Relaxed structures: Pm-3m LaZn(110) on Fm-3m HoS(100)

3 cells of LaZn(110) on 4 of HoS(100), with [1-10] along [001]; the film is strained by +3.3% and −2.6% in the plane and +0.4% along its normal. The learned potential PET-MAD placed the film on the substrate, for up to three pairs of terminations. DFT then relaxed up to 6 Å on each side of the interface, with the rest of the substrate held and the rest of the film rigid, and the same atoms of each slab alone.

The interface (20 Ho, 15 La, 20 S and 15 Zn atoms), relaxed in r2SCAN+rVV10:
70
Lattice="3.8588 3.8588 0 -7.7177 7.7177 0 0 0 38.4" pbc="T T F"
S -1.93 1.932 6.981
S 1.929 1.932 6.981
S -5.789 5.791 6.981
S -1.93 5.791 6.981
Ho 0 0.002 7.295
Ho -3.859 3.86 7.295
Ho 0 3.86 7.295
Ho -3.859 7.719 7.295
S -0.001 0.001 9.929
Ho -1.929 1.929 9.858
Ho 1.929 1.929 9.858
S -3.86 3.86 9.929
S -0.001 3.86 9.929
Ho -5.788 5.788 9.858
Ho -1.929 5.788 9.858
S -3.86 7.719 9.929
Ho 0 0 12.647
S -1.929 1.929 12.647
S 1.929 1.929 12.647
Ho -3.859 3.859 12.647
Ho 0 3.859 12.647
S -5.788 5.788 12.647
S -1.929 5.788 12.647
Ho -3.859 7.718 12.647
S -3.869 3.878 15.334
S -0.022 3.864 15.324
S -3.876 7.729 15.339
Ho 1.904 1.942 15.4
S 3.835 3.864 15.362
Ho -1.928 5.813 15.436
Ho 1.886 5.799 15.423
Ho -1.94 9.639 15.415
Ho -0.113 3.76 17.997
Ho -3.807 3.968 18.013
Ho -4.042 7.661 18.026
Ho 0.106 0.122 18.078
S 1.996 2.069 18.078
S -2.048 9.55 18.147
S 1.797 5.728 18.193
S -1.876 5.886 18.279
Zn -0.634 2.519 20.923
La 2.38 2.747 20.923
Zn -3.14 4.983 21.009
La 0.112 5.639 20.977
Zn -5.454 7.468 20.952
La -2.359 8.308 20.998
La 0.519 0.889 23.53
La -1.989 3.544 23.621
Zn 1.138 4.087 23.587
Zn -1.355 6.726 23.601
Zn -4 9.239 23.568
La -4.517 6.112 23.65
Zn -0.571 2.371 26.222
La 2.645 3.014 26.222
Zn -3.143 4.944 26.222
La 0.072 5.587 26.222
Zn -5.716 7.516 26.222
La -2.5 8.159 26.222
La 0.722 1.086 28.801
La -1.85 3.658 28.801
La -4.423 6.231 28.801
Zn 1.366 4.304 28.91
Zn -1.207 6.877 28.91
Zn -3.779 9.45 28.91
Zn -0.567 2.374 31.381
La 2.646 3.018 31.438
Zn -3.14 4.946 31.381
La 0.073 5.59 31.438
Zn -5.712 7.519 31.381
La -2.499 8.163 31.438

The strained slab of Pm-3m LaZn(110) alone (15 La and 15 Zn atoms), relaxed in r2SCAN+rVV10:
30
Lattice="3.8588 3.8588 0 -7.7177 7.7177 0 0 0 24" pbc="T T F"
Zn -0.714 2.343 6.846
La 2.504 2.982 6.832
Zn -3.286 4.915 6.848
La -0.067 5.555 6.834
Zn -5.858 7.487 6.847
La -2.642 8.127 6.836
Zn 1.205 4.261 9.326
Zn -1.368 6.834 9.327
Zn -3.94 9.407 9.325
La 0.561 1.051 9.393
La -2.01 3.622 9.396
La -4.585 6.196 9.399
Zn -0.723 2.333 12.007
La 2.493 2.976 12.007
Zn -3.295 4.906 12.007
La -0.079 5.549 12.007
Zn -5.868 7.478 12.007
La -2.652 8.121 12.007
La 0.571 1.048 14.586
La -2.002 3.62 14.586
La -4.574 6.193 14.586
Zn 1.214 4.266 14.695
Zn -1.358 6.839 14.695
Zn -3.931 9.411 14.695
Zn -0.719 2.336 17.166
La 2.494 2.98 17.223
Zn -3.292 4.908 17.166
La -0.079 5.552 17.223
Zn -5.864 7.481 17.166
La -2.651 8.125 17.223
